Relaxed structures from a DFT study of Fe on Al's site at the threading edge (a-type) dislocation in AlN (P63mc)

They can include metastable forms and reference structures, such as a clean host or a free molecule. Learned potentials proposed many of the starting structures, and made any amorphous part.

The defect in the dipole's cell (Al339FeN340, charge +1, net moment 4 μB), relaxed in r2SCAN:
680
Lattice="26.4386 0 -0.0002 1.6211 26.9622 -0.0001 0 0 9.9566" pbc="T T T"
Al 21.094 19.155 0.014
Al 18.086 19.355 0.011
Al 16.823 22.177 0.005
Al 22.171 24.474 -0.001
Al 18.69 24.717 0.01
N 19.892 22.066 1.64
N 9 9.063 1.819
N 22.239 16.199 1.841
N 23.626 18.934 1.829
N 22.152 0.145 1.902
N 18.883 0.201 1.903
N 25.449 0.234 1.9
N 2.339 0.407 1.898
N 15.554 0.4 1.9
N 5.662 0.586 1.898
N 12.239 0.59 1.9
N 8.953 0.672 1.9
N 20.545 2.824 1.895
N 23.777 2.821 1.896
N 0.608 2.915 1.896
N 17.297 2.918 1.898
N 3.924 3.085 1.897
N 13.99 3.104 1.898
N 7.285 3.3 1.9
N 10.636 3.316 1.901
N 18.993 5.53 1.893
N 22.172 5.477 1.891
N 25.357 5.507 1.891
N 2.142 5.625 1.896
N 15.786 5.661 1.898
N 5.435 5.84 1.903
N 12.499 5.887 1.905
N 8.988 6.251 1.931
N 20.66 8.194 1.883
N 23.723 8.173 1.882
N 17.622 8.31 1.884
N 26.78 8.252 1.881
N 3.346 8.436 1.878
N 14.642 8.503 1.88
N 6.229 8.725 1.856
N 11.777 8.782 1.854
N 22.206 10.878 1.874
N 25.195 10.912 1.873
N 19.23 10.98 1.877
N 1.705 11.09 1.875
N 16.301 11.188 1.88
N 4.609 11.347 1.87
N 13.396 11.41 1.871
N 7.501 11.612 1.856
N 10.496 11.633 1.855
N 20.745 13.626 1.869
N 23.698 13.564 1.863
N 26.62 13.739 1.87
N 17.852 13.885 1.882
N 3.083 13.999 1.874
N 14.929 14.078 1.877
N 6.006 14.224 1.869
N 9 14.311 1.867
N 11.997 14.258 1.87
N 25.122 16.357 1.86
N 19.404 16.583 1.884
N 1.557 16.655 1.876
N 16.464 16.755 1.882
N 4.493 16.865 1.875
N 13.511 16.912 1.878
N 7.487 16.978 1.874
N 10.508 16.993 1.875
N 21.061 19.283 1.899
N 26.383 19.297 1.875
N 18.082 19.408 1.884
N 2.889 19.497 1.879
N 5.916 19.624 1.88
N 15.095 19.562 1.885
N 8.982 19.678 1.881
N 12.052 19.657 1.883
N 24.04 21.763 1.906
N 27.374 22.027 1.895
N 4.169 22.201 1.891
N 16.841 22.161 1.897
N 7.364 22.307 1.889
N 10.535 22.336 1.89
N 13.693 22.284 1.892
N 22.116 24.415 1.913
N 25.476 24.499 1.907
N 2.387 24.701 1.898
N 18.718 24.678 1.91
N 5.686 24.871 1.895
N 15.424 24.854 1.897
N 8.942 24.97 1.895
N 12.175 24.965 1.896
Al 18.352 21.172 2.42
Al 20.353 23.763 2.42
Al 18.908 2.023 2.475
Al 22.16 1.964 2.475
Al 25.43 2.039 2.476
Al 2.299 2.201 2.476
Al 15.604 2.204 2.476
Al 5.634 2.388 2.476
Al 12.277 2.4 2.476
Al 8.96 2.488 2.476
Al 20.572 4.628 2.476
Al 23.77 4.623 2.476
Al 0.555 4.711 2.477
Al 17.363 4.723 2.477
Al 3.826 4.874 2.48
Al 14.098 4.9 2.479
Al 7.176 5.086 2.503
Al 10.735 5.115 2.495
Al 19.104 7.329 2.48
Al 22.186 7.274 2.478
Al 25.278 7.303 2.479
Al 1.912 7.416 2.481
Al 16.056 7.458 2.482
Al 4.917 7.607 2.484
Al 13.076 7.654 2.483
Al 7.757 7.918 2.488
Al 10.268 7.956 2.493
Al 20.691 9.985 2.479
Al 23.711 9.961 2.477
Al 26.722 10.043 2.478
Al 17.703 10.107 2.48
Al 3.242 10.232 2.477
Al 14.768 10.305 2.477
Al 6.144 10.504 2.472
Al 11.87 10.553 2.473
Al 9.004 10.762 2.471
Al 22.208 12.652 2.476
Al 25.204 12.688 2.475
Al 19.233 12.764 2.479
Al 1.706 12.88 2.475
Al 16.326 12.99 2.477
Al 4.612 13.135 2.474
Al 13.407 13.195 2.475
Al 7.523 13.363 2.475
Al 10.485 13.382 2.476
Al 23.72 15.315 2.473
Al 20.73 15.388 2.479
Al 26.64 15.517 2.474
Al 17.871 15.686 2.479
Al 3.089 15.79 2.475
Al 14.938 15.866 2.479
Al 6.019 15.997 2.476
Al 11.987 16.03 2.477
Al 9 16.079 2.476
Al 22.244 17.909 2.458
Al 25.099 18.114 2.47
Al 1.485 18.447 2.477
Al 19.518 18.397 2.482
Al 16.536 18.538 2.484
Al 4.439 18.648 2.476
Al 13.542 18.694 2.477
Al 7.462 18.757 2.475
Al 10.509 18.772 2.476
Al 22.734 20.441 2.466
Al 25.851 21.026 2.464
Al 2.618 21.266 2.469
Al 15.22 21.343 2.476
Al 5.798 21.404 2.472
Al 12.094 21.441 2.475
Al 8.955 21.462 2.474
Al 23.848 23.574 2.477
Al 27.216 23.807 2.474
Al 17.009 23.95 2.476
Al 4.08 23.984 2.473
Al 7.334 24.096 2.474
Al 10.552 24.127 2.474
Al 13.764 24.076 2.475
Al 22.136 26.272 2.476
Al 25.444 26.316 2.475
Al 2.336 26.493 2.475
Al 18.793 26.48 2.476
Al 5.656 26.664 2.474
Al 15.473 26.655 2.475
Al 8.941 26.77 2.474
Al 12.196 26.767 2.474
N 7.725 7.832 4.342
N 10.298 7.855 4.343
N 9.007 10.732 4.328
N 23.727 15.292 4.346
N 22.238 17.857 4.316
N 25.084 18.103 4.339
N 18.44 21.196 4.348
N 20.362 23.705 4.349
N 18.905 2.035 4.387
N 22.157 1.976 4.387
N 25.43 2.061 4.385
N 2.3 2.229 4.386
N 15.606 2.221 4.387
N 5.64 2.416 4.39
N 12.278 2.42 4.391
N 8.963 2.509 4.391
N 20.572 4.636 4.381
N 23.768 4.634 4.38
N 0.551 4.728 4.381
N 17.367 4.733 4.382
N 3.823 4.895 4.385
N 14.106 4.915 4.386
N 7.2 5.123 4.393
N 10.73 5.139 4.393
N 19.109 7.324 4.372
N 22.186 7.274 4.372
N 25.273 7.303 4.37
N 1.899 7.41 4.368
N 16.072 7.445 4.37
N 4.888 7.584 4.362
N 13.111 7.624 4.363
N 20.687 9.975 4.367
N 23.712 9.953 4.365
N 26.727 10.031 4.364
N 17.696 10.089 4.368
N 3.249 10.214 4.364
N 14.765 10.283 4.367
N 6.15 10.476 4.354
N 11.868 10.523 4.353
N 22.205 12.64 4.36
N 19.216 12.743 4.364
N 25.216 12.672 4.358
N 1.722 12.862 4.362
N 16.313 12.969 4.369
N 4.628 13.114 4.361
N 13.397 13.176 4.363
N 7.533 13.343 4.351
N 10.481 13.363 4.351
N 20.711 15.36 4.355
N 26.65 15.502 4.357
N 17.86 15.665 4.37
N 3.1 15.772 4.364
N 14.933 15.854 4.369
N 6.028 15.983 4.361
N 11.983 16.018 4.363
N 9.002 16.069 4.36
N 1.474 18.431 4.366
N 19.507 18.362 4.372
N 16.556 18.54 4.377
N 4.435 18.64 4.369
N 13.55 18.69 4.373
N 7.462 18.754 4.369
N 10.512 18.769 4.37
N 22.634 20.538 4.388
N 25.808 21.039 4.396
N 2.599 21.274 4.386
N 15.253 21.349 4.383
N 5.793 21.413 4.38
N 12.107 21.447 4.38
N 8.958 21.47 4.378
N 23.828 23.598 4.403
N 27.205 23.831 4.391
N 4.077 24.007 4.386
N 17.028 23.959 4.392
N 7.336 24.114 4.383
N 10.558 24.141 4.383
N 13.776 24.088 4.386
N 22.125 26.27 4.396
N 25.44 26.338 4.391
N 2.335 26.522 4.388
N 18.799 26.489 4.388
N 5.659 26.692 4.387
N 15.479 26.673 4.389
N 8.946 26.791 4.387
N 12.201 26.785 4.387
Al 5.425 5.851 4.941
Al 12.512 5.896 4.937
Al 8.99 6.31 4.861
Al 9.002 9.005 4.941
Al 18.882 0.239 4.967
Al 22.16 0.174 4.964
Al 25.458 0.268 4.964
Al 2.344 0.44 4.964
Al 15.546 0.435 4.967
Al 5.665 0.613 4.963
Al 12.233 0.616 4.963
Al 8.952 0.694 4.962
Al 20.547 2.847 4.963
Al 23.782 2.845 4.963
Al 0.611 2.944 4.962
Al 17.296 2.946 4.962
Al 3.926 3.115 4.96
Al 13.988 3.132 4.96
Al 7.286 3.33 4.954
Al 10.634 3.342 4.954
Al 18.998 5.542 4.961
Al 22.174 5.49 4.962
Al 25.356 5.521 4.961
Al 2.135 5.639 4.957
Al 15.796 5.673 4.956
Al 20.661 8.191 4.965
Al 23.724 8.172 4.964
Al 26.779 8.248 4.964
Al 17.625 8.3 4.965
Al 3.341 8.424 4.964
Al 14.649 8.485 4.964
Al 6.234 8.693 4.955
Al 11.772 8.743 4.955
Al 22.205 10.866 4.967
Al 25.203 10.9 4.966
Al 19.221 10.962 4.968
Al 1.718 11.073 4.964
Al 16.29 11.164 4.965
Al 4.624 11.324 4.961
Al 13.384 11.385 4.963
Al 7.515 11.582 4.959
Al 10.486 11.604 4.96
Al 23.707 13.543 4.967
Al 20.734 13.6 4.97
Al 26.636 13.72 4.964
Al 17.836 13.854 4.966
Al 3.102 13.975 4.963
Al 14.914 14.053 4.967
Al 6.022 14.202 4.963
Al 11.983 14.236 4.965
Al 9.001 14.294 4.962
Al 22.24 16.164 4.964
Al 25.125 16.339 4.964
Al 19.395 16.532 4.969
Al 1.568 16.631 4.965
Al 16.458 16.731 4.972
Al 4.503 16.846 4.967
Al 13.501 16.894 4.97
Al 7.49 16.966 4.966
Al 10.504 16.981 4.966
Al 23.581 18.913 4.961
Al 21.097 19.121 4.991
Al 26.357 19.27 4.972
Al 18.11 19.39 4.976
Al 2.876 19.483 4.972
Al 15.097 19.548 4.976
Al 5.911 19.619 4.969
Al 8.98 19.675 4.968
Al 12.05 19.65 4.969
Al 24.035 21.771 4.97
Al 27.366 22.039 4.97
Al 4.165 22.214 4.968
Al 16.853 22.17 4.967
Al 7.362 22.318 4.967
Al 10.535 22.344 4.967
Al 13.695 22.291 4.97
Al 22.136 24.443 4.959
Al 25.488 24.533 4.968
Al 2.391 24.731 4.967
Al 18.705 24.715 4.963
Al 5.688 24.895 4.966
Al 15.415 24.879 4.971
Al 8.942 24.988 4.965
Al 12.171 24.983 4.966
Al 19.892 22.092 5.118
N 6.229 8.725 6.834
N 11.777 8.782 6.832
N 9 9.063 6.797
N 4.609 11.347 6.848
N 13.396 11.41 6.849
N 7.501 11.612 6.834
N 10.496 11.633 6.834
N 20.745 13.625 6.847
N 23.699 13.562 6.841
N 26.62 13.74 6.849
N 6.006 14.224 6.847
N 9 14.311 6.845
N 11.997 14.258 6.849
N 22.241 16.194 6.82
N 25.121 16.36 6.838
N 23.622 18.947 6.819
N 22.152 0.146 6.879
N 18.883 0.206 6.883
N 25.449 0.234 6.878
N 2.339 0.407 6.876
N 15.555 0.401 6.878
N 5.662 0.586 6.876
N 12.24 0.589 6.878
N 8.954 0.672 6.878
N 20.545 2.825 6.874
N 23.777 2.821 6.874
N 0.608 2.915 6.874
N 17.297 2.919 6.876
N 3.924 3.085 6.876
N 13.99 3.104 6.877
N 7.286 3.299 6.878
N 10.636 3.316 6.879
N 18.993 5.53 6.871
N 22.172 5.478 6.869
N 25.357 5.507 6.87
N 2.142 5.625 6.874
N 15.786 5.662 6.876
N 5.435 5.84 6.882
N 12.499 5.887 6.883
N 8.988 6.251 6.909
N 20.66 8.194 6.861
N 23.723 8.173 6.86
N 17.622 8.31 6.862
N 26.78 8.252 6.86
N 3.346 8.436 6.857
N 14.642 8.503 6.858
N 22.206 10.878 6.852
N 25.195 10.912 6.851
N 19.229 10.98 6.856
N 1.706 11.09 6.853
N 16.3 11.188 6.858
N 17.851 13.883 6.86
N 3.083 13.999 6.853
N 14.929 14.078 6.855
N 19.401 16.577 6.865
N 1.557 16.656 6.854
N 16.465 16.756 6.859
N 4.493 16.865 6.853
N 13.511 16.913 6.857
N 7.488 16.978 6.853
N 10.508 16.993 6.854
N 21.063 19.236 6.86
N 26.383 19.297 6.852
N 18.089 19.42 6.858
N 2.888 19.497 6.857
N 5.916 19.624 6.859
N 15.096 19.562 6.864
N 8.983 19.678 6.859
N 12.052 19.657 6.861
N 24.03 21.765 6.889
N 19.983 22.011 6.918
N 27.369 22.026 6.876
N 4.168 22.2 6.87
N 16.86 22.153 6.868
N 7.364 22.307 6.868
N 10.536 22.336 6.868
N 13.698 22.283 6.869
N 22.105 24.417 6.887
N 25.473 24.5 6.886
N 2.386 24.701 6.877
N 18.731 24.68 6.877
N 5.685 24.87 6.873
N 15.428 24.852 6.878
N 8.942 24.969 6.873
N 12.177 24.964 6.874
Al 9.004 10.762 7.449
Al 22.247 17.903 7.44
Al 25.095 18.119 7.447
Al 22.672 20.458 7.424
Al 25.838 21.026 7.441
Al 18.388 21.181 7.434
Al 2.615 21.265 7.448
Al 15.231 21.345 7.45
Al 23.838 23.577 7.449
Al 20.353 23.74 7.436
Al 17.022 23.945 7.445
Al 22.134 26.27 7.448
Al 18.907 2.025 7.455
Al 22.16 1.965 7.453
Al 25.43 2.039 7.454
Al 2.299 2.201 7.455
Al 15.605 2.204 7.454
Al 5.634 2.388 7.455
Al 12.278 2.399 7.454
Al 8.96 2.488 7.454
Al 20.572 4.629 7.455
Al 23.77 4.623 7.454
Al 0.555 4.711 7.456
Al 17.362 4.724 7.455
Al 3.826 4.873 7.458
Al 14.098 4.9 7.457
Al 7.176 5.086 7.481
Al 10.735 5.115 7.473
Al 19.104 7.33 7.458
Al 22.186 7.275 7.457
Al 25.278 7.303 7.457
Al 1.912 7.416 7.46
Al 16.056 7.459 7.46
Al 4.917 7.607 7.462
Al 13.076 7.654 7.461
Al 7.757 7.918 7.466
Al 10.268 7.956 7.471
Al 20.691 9.985 7.457
Al 23.711 9.961 7.456
Al 26.722 10.043 7.456
Al 17.702 10.107 7.458
Al 3.242 10.233 7.455
Al 14.767 10.305 7.455
Al 6.144 10.504 7.45
Al 11.87 10.553 7.451
Al 22.209 12.652 7.454
Al 25.205 12.687 7.453
Al 19.233 12.764 7.457
Al 1.706 12.881 7.453
Al 16.325 12.989 7.455
Al 4.612 13.135 7.452
Al 13.407 13.195 7.453
Al 7.523 13.363 7.454
Al 10.485 13.382 7.454
Al 23.722 15.313 7.451
Al 20.73 15.387 7.456
Al 26.639 15.518 7.452
Al 17.869 15.684 7.458
Al 3.089 15.791 7.453
Al 14.938 15.867 7.456
Al 6.019 15.997 7.455
Al 11.987 16.03 7.456
Al 9 16.079 7.455
Al 1.484 18.447 7.455
Al 19.516 18.394 7.455
Al 16.543 18.542 7.455
Al 4.438 18.648 7.454
Al 13.543 18.694 7.456
Al 7.462 18.757 7.454
Al 10.509 18.772 7.454
Al 5.798 21.404 7.45
Al 12.096 21.441 7.452
Al 8.956 21.462 7.452
Al 27.214 23.807 7.451
Al 4.08 23.984 7.451
Al 7.334 24.096 7.452
Al 10.553 24.127 7.452
Al 13.767 24.074 7.453
Al 25.443 26.316 7.452
Al 2.336 26.493 7.453
Al 18.794 26.476 7.452
Al 5.656 26.664 7.452
Al 15.475 26.654 7.452
Al 8.941 26.769 7.452
Al 12.197 26.767 7.452
N 22.186 7.274 9.35
N 25.274 7.303 9.349
N 1.899 7.41 9.347
N 16.072 7.445 9.348
N 4.888 7.584 9.34
N 13.111 7.624 9.341
N 7.724 7.832 9.32
N 10.298 7.855 9.321
N 20.687 9.975 9.345
N 23.712 9.954 9.343
N 26.727 10.031 9.343
N 17.697 10.089 9.346
N 3.249 10.214 9.342
N 14.765 10.283 9.345
N 6.15 10.476 9.332
N 11.868 10.523 9.331
N 9.007 10.732 9.306
N 22.205 12.64 9.338
N 19.217 12.743 9.343
N 25.215 12.673 9.337
N 1.722 12.862 9.341
N 16.313 12.969 9.347
N 4.628 13.114 9.339
N 13.396 13.174 9.341
N 7.533 13.343 9.329
N 10.481 13.363 9.329
N 23.725 15.295 9.325
N 20.711 15.361 9.333
N 26.649 15.502 9.335
N 3.1 15.772 9.343
N 14.929 15.849 9.347
N 6.028 15.983 9.34
N 11.982 16.017 9.342
N 9.002 16.069 9.339
N 22.225 17.865 9.303
N 25.081 18.103 9.315
N 1.472 18.431 9.345
N 4.434 18.64 9.348
N 7.461 18.754 9.347
N 10.51 18.769 9.348
N 18.904 2.035 9.367
N 22.16 1.981 9.364
N 25.431 2.062 9.364
N 2.3 2.229 9.364
N 15.606 2.223 9.365
N 5.64 2.416 9.369
N 12.278 2.42 9.369
N 8.963 2.509 9.369
N 20.572 4.637 9.359
N 23.769 4.635 9.358
N 0.551 4.728 9.359
N 17.367 4.733 9.361
N 3.823 4.896 9.364
N 14.106 4.915 9.364
N 7.2 5.123 9.371
N 10.73 5.139 9.371
N 19.109 7.325 9.35
N 17.86 15.666 9.35
N 19.505 18.371 9.352
N 16.541 18.527 9.351
N 13.545 18.689 9.351
N 22.611 20.547 9.362
N 25.802 21.038 9.374
N 18.348 21.156 9.372
N 2.598 21.274 9.364
N 15.239 21.35 9.36
N 5.792 21.413 9.358
N 12.102 21.447 9.357
N 8.956 21.47 9.356
N 23.83 23.604 9.38
N 20.381 23.801 9.396
N 27.205 23.831 9.369
N 4.076 24.007 9.364
N 17.028 23.956 9.367
N 7.336 24.114 9.362
N 10.557 24.142 9.362
N 13.774 24.088 9.364
N 22.135 26.284 9.372
N 25.442 26.34 9.37
N 2.336 26.522 9.366
N 18.794 26.487 9.368
N 5.659 26.692 9.365
N 15.477 26.674 9.367
N 8.946 26.791 9.365
N 12.2 26.786 9.366
Al 8.99 6.31 9.839
Fe 19.95 22.037 9.836
Al 18.882 0.237 9.942
Al 22.166 0.182 9.941
Al 25.459 0.269 9.942
Al 2.344 0.44 9.942
Al 15.545 0.436 9.943
Al 5.665 0.613 9.941
Al 12.233 0.617 9.941
Al 8.951 0.695 9.94
Al 20.547 2.848 9.941
Al 23.783 2.847 9.941
Al 0.612 2.944 9.94
Al 17.295 2.946 9.94
Al 3.926 3.115 9.938
Al 13.987 3.133 9.938
Al 7.286 3.33 9.932
Al 10.634 3.342 9.932
Al 18.998 5.542 9.939
Al 22.174 5.49 9.94
Al 25.357 5.522 9.939
Al 2.135 5.639 9.935
Al 15.796 5.673 9.934
Al 5.425 5.851 9.919
Al 12.512 5.896 9.916
Al 20.661 8.192 9.943
Al 23.724 8.172 9.943
Al 26.779 8.249 9.942
Al 17.625 8.3 9.943
Al 3.341 8.424 9.942
Al 14.649 8.485 9.942
Al 6.234 8.693 9.933
Al 11.772 8.743 9.933
Al 9.002 9.005 9.919
Al 22.205 10.866 9.945
Al 25.203 10.9 9.944
Al 19.221 10.962 9.946
Al 1.718 11.073 9.942
Al 16.29 11.164 9.943
Al 4.624 11.324 9.94
Al 13.384 11.384 9.942
Al 7.515 11.582 9.938
Al 10.486 11.603 9.938
Al 23.706 13.544 9.945
Al 20.734 13.601 9.948
Al 26.636 13.721 9.942
Al 17.836 13.854 9.944
Al 3.101 13.975 9.941
Al 14.913 14.05 9.945
Al 6.022 14.202 9.941
Al 11.983 14.236 9.943
Al 9 14.294 9.94
Al 22.237 16.169 9.942
Al 25.125 16.339 9.942
Al 19.397 16.536 9.944
Al 1.568 16.631 9.943
Al 16.452 16.723 9.95
Al 4.502 16.846 9.945
Al 13.499 16.893 9.947
Al 7.49 16.966 9.944
Al 10.503 16.98 9.945
Al 23.577 18.915 9.927
Al 2.875 19.483 9.95
Al 5.91 19.619 9.947
Al 8.978 19.675 9.946
Al 12.047 19.65 9.947
Al 24.029 21.774 9.94
Al 27.364 22.039 9.946
Al 4.164 22.214 9.946
Al 7.361 22.318 9.945
Al 10.532 22.344 9.945
Al 13.687 22.291 9.947
Al 25.492 24.535 9.945
Al 2.392 24.731 9.945
Al 5.688 24.895 9.944
Al 15.413 24.881 9.945
Al 8.941 24.989 9.943
Al 12.17 24.983 9.944
Al 26.354 19.269 9.95
Al 15.091 19.547 9.951
